Relaxed structures from a DFT study of Si on Rh's site at the 1/2⟨110⟩ edge dislocation in Rh (Fm-3m)

They can include metastable forms and reference structures, such as a clean host or a free molecule. Learned potentials proposed many of the starting structures, and made any amorphous part.

The defect in the dipole's cell (Rh743Si), relaxed in PBEsol with the first 500 atoms held:
744
Lattice="41.6992 0 0 0.0692 26.1953 2.3156 0 0 9.2623" pbc="T T T"
Rh 36.153 1.019 0.745
Rh 38.925 1.153 0.724
Rh 0.006 1.285 0.7
Rh 11.214 1.309 0.691
Rh 2.791 1.379 0.671
Rh 5.601 1.407 0.656
Rh 8.422 1.389 0.664
Rh 22.491 7.32 0.716
Rh 25.157 7.276 0.715
Rh 27.825 7.275 0.715
Rh 30.493 7.317 0.715
Rh 19.832 7.403 0.717
Rh 33.156 7.396 0.716
Rh 17.188 7.516 0.725
Rh 35.806 7.503 0.72
Rh 38.43 7.634 0.739
Rh 33.389 0.894 0.767
Rh 14.578 7.658 0.751
Rh 12.017 7.824 0.811
Rh 41.007 7.792 0.788
Rh 1.848 7.905 0.868
Rh 4.384 7.889 0.949
Rh 9.481 7.899 0.9
Rh 6.939 7.875 0.963
Rh 7.033 3.547 1.344
Rh 12.718 3.399 1.441
Rh 1.308 3.503 1.411
Rh 9.903 3.521 1.391
Rh 4.162 3.551 1.354
Rh 29.216 2.93 1.529
Rh 31.953 3.004 1.519
Rh 34.696 3.109 1.502
Rh 37.447 3.234 1.481
Rh 15.493 3.253 1.474
Rh 40.213 3.371 1.452
Rh 21.224 9.548 1.485
Rh 23.859 9.484 1.477
Rh 26.498 9.463 1.474
Rh 29.138 9.481 1.477
Rh 31.776 9.541 1.483
Rh 18.597 9.649 1.496
Rh 34.407 9.638 1.492
Rh 15.987 9.783 1.515
Rh 37.022 9.764 1.509
Rh 13.395 9.936 1.548
Rh 39.62 9.91 1.537
Rh 34.248 16.243 1.51
Rh 36.844 16.389 1.54
Rh 0.509 10.043 1.577
Rh 3.093 10.103 1.615
Rh 5.663 10.103 1.632
Rh 8.229 10.099 1.623
Rh 10.809 10.058 1.59
Rh 39.457 16.518 1.558
Rh 0.388 16.619 1.567
Rh 10.941 16.633 1.568
Rh 3.026 16.684 1.574
Rh 5.665 16.708 1.577
Rh 8.304 16.691 1.575
Rh 5.607 5.671 1.94
Rh 2.731 5.662 2.002
Rh 8.459 5.662 1.965
Rh 11.401 5.601 2.108
Rh 16.992 5.339 2.244
Rh 35.967 5.327 2.25
Rh 14.24 5.472 2.208
Rh 38.702 5.452 2.223
Rh 41.498 5.583 2.156
Rh 30.432 11.698 2.241
Rh 7.062 25.436 2.25
Rh 22.426 5.138 2.272
Rh 25.132 5.09 2.277
Rh 27.836 5.09 2.277
Rh 30.541 5.136 2.273
Rh 19.714 5.225 2.262
Rh 33.25 5.219 2.264
Rh 33.052 11.78 2.257
Rh 35.662 11.901 2.276
Rh 38.263 12.043 2.299
Rh 14.754 12.065 2.305
Rh 12.157 12.201 2.336
Rh 40.862 12.181 2.328
Rh 32.866 18.359 2.256
Rh 35.438 18.519 2.309
Rh 38.056 18.652 2.33
Rh 1.667 18.846 2.336
Rh 40.704 18.763 2.335
Rh 4.334 18.893 2.336
Rh 7.002 18.897 2.336
Rh 9.669 18.858 2.336
Rh 34.92 25 2.33
Rh 37.693 25.135 2.309
Rh 40.458 25.262 2.287
Rh 1.52 25.368 2.266
Rh 4.286 25.429 2.251
Rh 9.834 25.385 2.261
Rh 1.765 12.274 2.36
Rh 4.365 12.309 2.383
Rh 6.959 12.308 2.386
Rh 9.555 12.281 2.368
Rh 32.139 24.871 2.355
Rh 37.538 1.086 3.05
Rh 12.607 1.247 3.021
Rh 40.314 1.221 3.028
Rh 1.398 1.339 3
Rh 4.191 1.401 2.976
Rh 7.014 1.404 2.972
Rh 9.82 1.358 2.991
Rh 23.824 7.293 3.031
Rh 26.491 7.27 3.03
Rh 29.16 7.291 3.031
Rh 21.16 7.357 3.032
Rh 31.826 7.352 3.031
Rh 34.484 7.447 3.033
Rh 18.507 7.456 3.035
Rh 15.878 7.583 3.05
Rh 37.122 7.566 3.042
Rh 31.704 13.924 3.019
Rh 34.305 14.039 3.05
Rh 32.009 0.839 3.093
Rh 34.77 0.955 3.071
Rh 13.291 7.742 3.093
Rh 39.725 7.71 3.074
Rh 0.58 7.864 3.14
Rh 36.904 14.182 3.078
Rh 39.507 14.319 3.099
Rh 0.423 14.427 3.116
Rh 10.9 14.44 3.12
Rh 3.044 14.491 3.131
Rh 5.663 14.512 3.139
Rh 8.281 14.496 3.134
Rh 36.52 20.767 3.131
Rh 39.245 20.887 3.111
Rh 0.26 20.987 3.099
Rh 11.084 21.003 3.098
Rh 2.967 21.057 3.092
Rh 5.671 21.086 3.089
Rh 8.376 21.067 3.091
Rh 3.115 7.908 3.229
Rh 10.748 7.88 3.169
Rh 33.753 20.635 3.176
Rh 5.66 7.875 3.282
Rh 8.213 7.888 3.255
Rh 2.727 3.541 3.696
Rh 5.598 3.55 3.658
Rh 8.47 3.543 3.677
Rh 11.318 3.47 3.736
Rh 30.584 2.962 3.841
Rh 33.324 3.054 3.827
Rh 36.07 3.17 3.808
Rh 14.108 3.325 3.774
Rh 38.828 3.302 3.783
Rh 41.604 3.441 3.75
Rh 22.541 9.511 3.796
Rh 25.179 9.468 3.791
Rh 27.818 9.467 3.79
Rh 30.457 9.506 3.795
Rh 19.909 9.594 3.805
Rh 33.093 9.586 3.803
Rh 17.29 9.713 3.82
Rh 35.717 9.698 3.815
Rh 38.323 9.835 3.837
Rh 14.689 9.859 3.846
Rh 32.954 16.171 3.806
Rh 35.545 16.317 3.842
Rh 1.567 23.199 3.843
Rh 9.782 23.215 3.841
Rh 4.304 23.256 3.836
Rh 7.043 23.263 3.835
Rh 12.102 10.006 3.884
Rh 40.914 9.983 3.872
Rh 1.802 10.084 3.913
Rh 4.38 10.106 3.942
Rh 6.945 10.101 3.946
Rh 9.517 10.087 3.924
Rh 38.149 16.457 3.866
Rh 40.77 16.573 3.879
Rh 1.706 16.656 3.886
Rh 4.346 16.701 3.892
Rh 6.985 16.704 3.892
Rh 9.623 16.667 3.887
Rh 35.018 22.852 3.903
Rh 37.778 22.985 3.877
Rh 40.526 23.104 3.858
Rh 9.921 5.642 4.338
Rh 4.181 5.672 4.271
Rh 7.027 5.668 4.258
Rh 1.252 5.631 4.398
Rh 15.623 5.404 4.545
Rh 12.839 5.542 4.488
Rh 40.089 5.519 4.515
Rh 23.779 5.109 4.591
Rh 26.484 5.084 4.593
Rh 29.188 5.107 4.591
Rh 21.071 5.178 4.583
Rh 31.895 5.173 4.585
Rh 18.355 5.279 4.57
Rh 34.607 5.27 4.573
Rh 37.33 5.388 4.554
Rh 29.122 11.675 4.55
Rh 31.743 11.733 4.564
Rh 34.359 11.836 4.581
Rh 36.964 11.971 4.602
Rh 13.456 12.138 4.636
Rh 39.562 12.115 4.629
Rh 34.145 18.441 4.602
Rh 36.742 18.589 4.638
Rh 39.378 18.711 4.65
Rh 36.308 25.068 4.635
Rh 39.076 25.2 4.614
Rh 0.14 25.319 4.592
Rh 11.216 25.34 4.587
Rh 2.901 25.405 4.573
Rh 5.673 25.44 4.565
Rh 8.449 25.417 4.569
Rh 0.464 12.235 4.659
Rh 10.856 12.248 4.668
Rh 3.066 12.298 4.689
Rh 5.662 12.311 4.703
Rh 8.256 12.3 4.695
Rh 0.334 18.808 4.651
Rh 11.001 18.823 4.651
Rh 3 18.874 4.652
Rh 5.669 18.9 4.652
Rh 8.336 18.883 4.652
Rh 33.53 24.933 4.658
Rh 0.006 1.285 5.331
Rh 11.214 1.309 5.322
Rh 2.791 1.379 5.302
Rh 5.601 1.407 5.287
Rh 8.422 1.389 5.295
Rh 22.491 7.32 5.347
Rh 25.157 7.276 5.346
Rh 27.825 7.275 5.346
Rh 30.493 7.317 5.347
Rh 19.832 7.403 5.348
Rh 33.156 7.396 5.347
Rh 33.389 0.894 5.398
Rh 36.153 1.019 5.376
Rh 38.925 1.153 5.355
Rh 17.188 7.516 5.356
Rh 35.806 7.503 5.351
Rh 38.43 7.634 5.37
Rh 14.578 7.658 5.382
Rh 12.017 7.824 5.443
Rh 41.007 7.792 5.419
Rh 33.005 13.975 5.351
Rh 35.604 14.11 5.38
Rh 38.204 14.253 5.405
Rh 12.208 14.394 5.427
Rh 40.813 14.378 5.423
Rh 1.733 14.465 5.44
Rh 9.59 14.474 5.443
Rh 37.885 20.829 5.435
Rh 40.603 20.94 5.42
Rh 1.614 21.026 5.41
Rh 9.729 21.04 5.409
Rh 4.32 21.077 5.406
Rh 7.023 21.083 5.405
Rh 1.848 7.905 5.5
Rh 9.481 7.899 5.531
Rh 4.354 14.506 5.452
Rh 6.972 14.509 5.454
Rh 35.145 20.702 5.464
Rh 4.384 7.889 5.58
Rh 6.939 7.875 5.594
Rh 1.308 3.503 6.042
Rh 7.033 3.547 5.975
Rh 9.903 3.521 6.022
Rh 4.162 3.551 5.985
Rh 34.696 3.109 6.133
Rh 37.447 3.234 6.112
Rh 15.493 3.252 6.105
Rh 12.718 3.399 6.072
Rh 40.213 3.371 6.083
Rh 21.224 9.548 6.116
Rh 23.859 9.484 6.108
Rh 26.498 9.463 6.105
Rh 29.138 9.481 6.108
Rh 31.776 9.541 6.114
Rh 18.597 9.649 6.127
Rh 34.407 9.638 6.123
Rh 15.987 9.783 6.147
Rh 37.022 9.764 6.14
Rh 34.248 16.243 6.141
Rh 5.673 23.266 6.15
Rh 29.216 2.93 6.161
Rh 31.953 3.004 6.15
Rh 13.395 9.936 6.179
Rh 39.62 9.91 6.169
Rh 0.509 10.043 6.208
Rh 3.093 10.103 6.246
Rh 10.809 10.058 6.221
Rh 36.844 16.389 6.171
Rh 39.457 16.518 6.189
Rh 0.388 16.619 6.198
Rh 10.941 16.633 6.199
Rh 3.026 16.684 6.205
Rh 5.665 16.708 6.208
Rh 8.304 16.691 6.206
Rh 33.633 22.782 6.235
Rh 36.4 22.92 6.205
Rh 39.153 23.047 6.183
Rh 0.198 23.155 6.166
Rh 2.935 23.233 6.154
Rh 8.413 23.245 6.153
Rh 11.152 23.174 6.163
Rh 5.663 10.103 6.263
Rh 8.229 10.099 6.254
Rh 2.731 5.662 6.633
Rh 5.607 5.671 6.571
Rh 8.459 5.662 6.597
Rh 11.401 5.601 6.739
Rh 14.24 5.472 6.839
Rh 41.498 5.583 6.787
Rh 22.426 5.138 6.903
Rh 25.132 5.09 6.908
Rh 27.836 5.09 6.908
Rh 30.541 5.136 6.904
Rh 19.714 5.225 6.893
Rh 33.25 5.219 6.895
Rh 16.992 5.339 6.875
Rh 35.967 5.327 6.881
Rh 38.702 5.452 6.854
Rh 30.432 11.698 6.872
Rh 33.052 11.78 6.888
Rh 35.662 11.901 6.907
Rh 38.263 12.043 6.93
Rh 14.754 12.065 6.936
Rh 32.866 18.359 6.887
Rh 35.438 18.519 6.94
Rh 37.693 25.135 6.94
Rh 40.458 25.262 6.919
Rh 1.52 25.368 6.897
Rh 4.286 25.429 6.883
Rh 7.062 25.436 6.881
Rh 9.834 25.385 6.892
Rh 12.157 12.201 6.967
Rh 40.862 12.181 6.959
Rh 1.765 12.274 6.991
Rh 4.365 12.309 7.014
Rh 6.959 12.308 7.017
Rh 9.555 12.281 6.999
Rh 38.056 18.652 6.961
Rh 1.667 18.846 6.967
Rh 40.704 18.763 6.967
Rh 4.334 18.893 6.967
Rh 7.002 18.897 6.967
Rh 9.669 18.858 6.967
Rh 32.139 24.871 6.986
Rh 34.92 25 6.961
Rh 1.398 1.339 7.631
Rh 4.191 1.401 7.607
Rh 7.014 1.404 7.603
Rh 9.82 1.358 7.622
Rh 31.704 13.924 7.65
Rh 32.009 0.839 7.724
Rh 34.77 0.955 7.702
Rh 37.538 1.086 7.681
Rh 12.607 1.247 7.652
Rh 40.314 1.221 7.659
Rh 23.824 7.293 7.662
Rh 26.491 7.27 7.661
Rh 29.16 7.291 7.662
Rh 21.16 7.357 7.663
Rh 31.826 7.352 7.662
Rh 34.484 7.447 7.663
Rh 18.507 7.456 7.666
Rh 15.878 7.583 7.681
Rh 37.122 7.566 7.673
Rh 13.291 7.742 7.723
Rh 39.725 7.71 7.705
Rh 34.305 14.039 7.682
Rh 36.904 14.182 7.709
Rh 39.507 14.319 7.73
Rh 0.423 14.427 7.747
Rh 39.245 20.887 7.742
Rh 0.26 20.987 7.73
Rh 11.084 21.003 7.729
Rh 2.967 21.057 7.723
Rh 5.671 21.086 7.721
Rh 8.376 21.067 7.722
Rh 0.58 7.864 7.771
Rh 10.748 7.88 7.8
Rh 10.9 14.44 7.751
Rh 3.044 14.491 7.762
Rh 5.663 14.512 7.77
Rh 8.281 14.496 7.765
Rh 33.753 20.635 7.808
Rh 36.52 20.767 7.763
Rh 3.115 7.909 7.86
Rh 5.66 7.875 7.913
Rh 8.213 7.888 7.885
Rh 2.727 3.541 8.327
Rh 5.598 3.55 8.288
Rh 8.47 3.543 8.308
Rh 36.07 3.17 8.439
Rh 14.108 3.325 8.405
Rh 38.828 3.302 8.414
Rh 41.604 3.441 8.381
Rh 11.318 3.469 8.366
Rh 22.541 9.511 8.427
Rh 25.179 9.468 8.421
Rh 27.818 9.467 8.421
Rh 30.457 9.506 8.426
Rh 19.909 9.594 8.436
Rh 33.093 9.586 8.434
Rh 35.717 9.698 8.446
Rh 32.954 16.171 8.437
Rh 30.584 2.962 8.472
Rh 33.324 3.054 8.457
Rh 17.29 9.713 8.451
Rh 38.323 9.835 8.468
Rh 14.689 9.859 8.477
Rh 12.102 10.006 8.515
Rh 40.914 9.983 8.503
Rh 1.802 10.084 8.544
Rh 35.545 16.317 8.473
Rh 38.149 16.457 8.497
Rh 40.77 16.573 8.51
Rh 1.706 16.656 8.517
Rh 4.346 16.701 8.523
Rh 6.985 16.704 8.523
Rh 9.623 16.667 8.518
Rh 35.018 22.852 8.534
Rh 37.778 22.985 8.508
Rh 40.526 23.104 8.489
Rh 1.567 23.199 8.474
Rh 9.782 23.215 8.472
Rh 4.304 23.256 8.467
Rh 7.043 23.263 8.466
Rh 4.38 10.106 8.573
Rh 6.945 10.101 8.577
Rh 9.517 10.087 8.555
Rh 4.181 5.672 8.902
Rh 7.027 5.668 8.889
Rh 1.251 5.631 9.029
Rh 9.921 5.642 8.969
Rh 12.839 5.542 9.119
Rh 40.089 5.519 9.145
Rh 23.779 5.109 9.221
Rh 26.484 5.084 9.224
Rh 29.188 5.107 9.222
Rh 21.071 5.178 9.214
Rh 31.895 5.173 9.216
Rh 18.355 5.279 9.201
Rh 34.607 5.27 9.204
Rh 15.623 5.404 9.176
Rh 37.33 5.388 9.185
Rh 29.122 11.675 9.181
Rh 31.743 11.733 9.195
Rh 34.359 11.836 9.212
Rh 36.964 11.971 9.233
Rh 34.145 18.441 9.233
Rh 39.076 25.2 9.245
Rh 0.14 25.319 9.223
Rh 11.216 25.34 9.218
Rh 2.901 25.405 9.204
Rh 5.673 25.44 9.196
Rh 8.449 25.417 9.2
Rh 13.456 12.138 9.266
Rh 39.562 12.115 9.259
Rh 0.464 12.235 9.29
Rh 10.856 12.248 9.299
Rh 3.066 12.298 9.32
Rh 5.662 12.311 9.334
Rh 8.256 12.3 9.326
Rh 36.742 18.589 9.269
Rh 39.378 18.711 9.28
Rh 0.334 18.808 9.282
Rh 11.001 18.823 9.282
Rh 3 18.874 9.282
Rh 5.669 18.9 9.283
Rh 8.336 18.883 9.282
Rh 33.53 24.933 9.288
Rh 36.308 25.068 9.266
Rh 33.005 13.975 9.982
Rh 35.604 14.11 10.011
Rh 38.204 14.253 10.035
Rh 1.614 21.026 10.041
Rh 9.729 21.04 10.04
Rh 4.32 21.078 10.036
Rh 7.023 21.083 10.036
Rh 12.208 14.394 10.057
Rh 40.813 14.378 10.054
Rh 1.733 14.465 10.071
Rh 4.354 14.506 10.083
Rh 6.972 14.509 10.085
Rh 9.59 14.474 10.074
Rh 35.145 20.702 10.095
Rh 37.885 20.829 10.066
Rh 40.603 20.94 10.051
Rh 36.4 22.92 10.836
Rh 39.153 23.047 10.813
Rh 0.198 23.155 10.796
Rh 2.935 23.233 10.785
Rh 8.413 23.245 10.784
Rh 11.152 23.174 10.794
Rh 5.673 23.266 10.781
Rh 33.633 22.782 10.866
Rh 16.782 1.032 0.74
Rh 14.002 1.176 0.718
Rh 25.086 0.738 0.799
Rh 27.868 0.743 0.802
Rh 22.317 0.786 0.786
Rh 30.631 0.795 0.788
Rh 19.554 0.897 0.763
Rh 23.927 16.1 1.44
Rh 26.502 16.074 1.421
Rh 29.076 16.065 1.434
Rh 23.738 2.929 1.529
Rh 26.478 2.905 1.532
Rh 21 3.005 1.518
Rh 18.254 3.117 1.498
Rh 21.364 16.138 1.476
Rh 31.659 16.115 1.47
Rh 18.77 16.247 1.507
Rh 16.175 16.402 1.539
Rh 13.567 16.535 1.557
Rh 25.224 18.287 2.094
Rh 27.787 18.283 2.102
Rh 22.576 11.708 2.241
Rh 25.193 11.666 2.229
Rh 27.812 11.662 2.23
Rh 30.326 18.26 2.174
Rh 22.649 18.494 2.202
Rh 19.96 11.79 2.258
Rh 17.351 11.915 2.278
Rh 20.128 18.34 2.259
Rh 17.579 18.531 2.304
Rh 14.969 18.667 2.328
Rh 12.327 18.78 2.334
Rh 18.153 25.005 2.328
Rh 15.369 25.153 2.304
Rh 12.599 25.285 2.282
Rh 23.726 24.778 2.384
Rh 26.556 24.775 2.401
Rh 29.36 24.789 2.383
Rh 20.94 24.864 2.355
Rh 15.392 1.105 3.045
Rh 21.312 13.94 3.017
Rh 23.91 13.881 2.989
Rh 26.505 13.859 2.979
Rh 29.101 13.869 2.991
Rh 26.472 0.727 3.116
Rh 20.937 0.835 3.09
Rh 23.698 0.755 3.108
Rh 29.251 0.762 3.113
Rh 18.173 0.957 3.066
Rh 18.712 14.045 3.05
Rh 16.116 14.2 3.08
Rh 13.513 14.337 3.101
Rh 16.512 20.782 3.131
Rh 13.798 20.906 3.109
Rh 19.252 20.625 3.17
Rh 30.871 20.53 3.303
Rh 25.18 20.496 3.425
Rh 27.982 20.499 3.415
Si 22.208 20.618 3.369
Rh 25.22 16.068 3.737
Rh 27.789 16.063 3.739
Rh 25.108 2.91 3.846
Rh 27.844 2.907 3.845
Rh 22.369 2.96 3.841
Rh 19.629 3.056 3.824
Rh 16.879 3.179 3.801
Rh 22.648 16.115 3.758
Rh 30.367 16.079 3.766
Rh 20.067 16.171 3.806
Rh 17.478 16.329 3.841
Rh 14.875 16.472 3.865
Rh 12.255 16.588 3.878
Rh 20.851 22.672 3.92
Rh 32.24 22.713 3.937
Rh 18.04 22.857 3.901
Rh 15.274 23.004 3.874
Rh 12.524 23.124 3.854
Rh 23.649 22.585 3.973
Rh 26.566 22.627 4.029
Rh 29.418 22.632 3.993
Rh 23.97 18.274 4.433
Rh 26.515 18.292 4.407
Rh 29.061 18.261 4.448
Rh 23.885 11.68 4.549
Rh 26.503 11.659 4.543
Rh 21.422 18.316 4.518
Rh 31.595 18.293 4.533
Rh 21.267 11.741 4.564
Rh 18.653 11.846 4.583
Rh 16.052 11.988 4.606
Rh 18.874 18.441 4.603
Rh 16.284 18.604 4.634
Rh 13.653 18.727 4.647
Rh 16.756 25.081 4.631
Rh 13.983 25.222 4.609
Rh 22.333 24.809 4.682
Rh 25.145 24.772 4.708
Rh 27.964 24.773 4.71
Rh 30.752 24.823 4.686
Rh 19.538 24.937 4.654
Rh 14.001 1.176 5.349
Rh 22.613 13.901 5.314
Rh 25.208 13.864 5.298
Rh 27.802 13.86 5.299
Rh 30.402 13.889 5.32
Rh 20.011 13.982 5.349
Rh 25.089 0.739 5.432
Rh 27.863 0.738 5.431
Rh 22.317 0.785 5.42
Rh 30.631 0.794 5.42
Rh 19.553 0.895 5.396
Rh 16.784 1.03 5.372
Rh 17.414 14.122 5.381
Rh 14.816 14.271 5.406
Rh 15.154 20.847 5.435
Rh 12.44 20.958 5.418
Rh 20.797 20.577 5.531
Rh 32.34 20.574 5.539
Rh 17.907 20.712 5.469
Rh 23.649 20.498 5.679
Rh 26.545 20.498 5.748
Rh 29.415 20.505 5.692
Rh 21 3.005 6.148
Rh 18.254 3.117 6.13
Rh 21.358 16.12 6.1
Rh 23.937 16.079 6.063
Rh 26.505 16.067 6.053
Rh 29.076 16.065 6.066
Rh 31.66 16.115 6.101
Rh 18.774 16.248 6.14
Rh 23.738 2.93 6.16
Rh 26.478 2.905 6.163
Rh 16.179 16.404 6.17
Rh 13.568 16.535 6.188
Rh 19.44 22.774 6.221
Rh 16.659 22.932 6.201
Rh 13.898 23.068 6.18
Rh 25.101 22.613 6.317
Rh 27.985 22.619 6.331
Rh 22.255 22.657 6.29
Rh 30.839 22.658 6.278
Rh 25.229 18.3 6.725
Rh 27.787 18.282 6.732
Rh 22.688 18.266 6.801
Rh 30.327 18.261 6.806
Rh 22.576 11.709 6.871
Rh 25.193 11.665 6.861
Rh 27.811 11.664 6.862
Rh 19.959 11.789 6.89
Rh 17.351 11.914 6.91
Rh 20.155 18.368 6.873
Rh 17.589 18.529 6.935
Rh 15.37 25.152 6.935
Rh 12.599 25.285 6.913
Rh 14.973 18.669 6.959
Rh 12.329 18.78 6.965
Rh 23.735 24.784 7.009
Rh 26.543 24.761 7.024
Rh 29.359 24.787 7.015
Rh 20.935 24.864 6.981
Rh 18.152 25.004 6.958
Rh 21.311 13.938 7.647
Rh 23.911 13.88 7.621
Rh 26.503 13.864 7.612
Rh 29.1 13.869 7.623
Rh 26.478 0.734 7.75
Rh 20.934 0.84 7.722
Rh 23.701 0.758 7.742
Rh 29.249 0.761 7.742
Rh 18.171 0.961 7.699
Rh 15.394 1.103 7.676
Rh 18.711 14.049 7.681
Rh 16.116 14.198 7.71
Rh 13.513 14.338 7.732
Rh 13.798 20.906 7.741
Rh 19.293 20.636 7.804
Rh 16.522 20.782 7.762
Rh 30.881 20.531 7.933
Rh 22.253 20.529 7.986
Rh 27.973 20.498 8.047
Rh 25.142 20.508 8.052
Rh 16.876 3.182 8.433
Rh 22.651 16.093 8.402
Rh 25.22 16.082 8.373
Rh 27.788 16.065 8.372
Rh 30.367 16.08 8.397
Rh 20.065 16.18 8.438
Rh 25.108 2.911 8.478
Rh 27.848 2.912 8.478
Rh 22.37 2.963 8.472
Rh 19.628 3.058 8.456
Rh 17.476 16.328 8.472
Rh 14.875 16.473 8.496
Rh 12.255 16.589 8.509
Rh 18.045 22.859 8.531
Rh 15.276 23.004 8.505
Rh 12.524 23.125 8.486
Rh 23.691 22.634 8.632
Rh 26.554 22.628 8.65
Rh 29.418 22.628 8.623
Rh 20.826 22.691 8.566
Rh 32.242 22.715 8.569
Rh 26.509 18.295 9.034
Rh 23.947 18.308 9.08
Rh 29.058 18.262 9.079
Rh 21.267 11.742 9.195
Rh 23.884 11.682 9.181
Rh 26.499 11.666 9.176
Rh 18.655 11.852 9.216
Rh 16.052 11.987 9.237
Rh 21.416 18.288 9.152
Rh 31.594 18.294 9.165
Rh 18.873 18.444 9.229
Rh 13.983 25.222 9.24
Rh 16.283 18.602 9.266
Rh 13.653 18.728 9.278
Rh 22.33 24.821 9.308
Rh 25.137 24.775 9.342
Rh 27.959 24.771 9.338
Rh 30.751 24.822 9.317
Rh 19.549 24.93 9.286
Rh 16.759 25.081 9.263
Rh 25.204 13.878 9.931
Rh 27.801 13.863 9.93
Rh 22.611 13.904 9.951
Rh 30.401 13.889 9.951
Rh 20.012 13.987 9.981
Rh 17.413 14.124 10.013
Rh 14.816 14.27 10.037
Rh 12.439 20.959 10.05
Rh 17.906 20.71 10.088
Rh 15.157 20.847 10.064
Rh 20.76 20.55 10.227
Rh 32.341 20.574 10.172
Rh 29.413 20.506 10.319
Rh 26.554 20.5 10.37
Rh 23.748 20.559 10.36
Rh 16.66 22.932 10.833
Rh 13.898 23.067 10.81
Rh 22.243 22.643 10.901
Rh 30.838 22.658 10.909
Rh 19.437 22.774 10.864
Rh 25.153 22.645 10.976
Rh 27.985 22.623 10.962
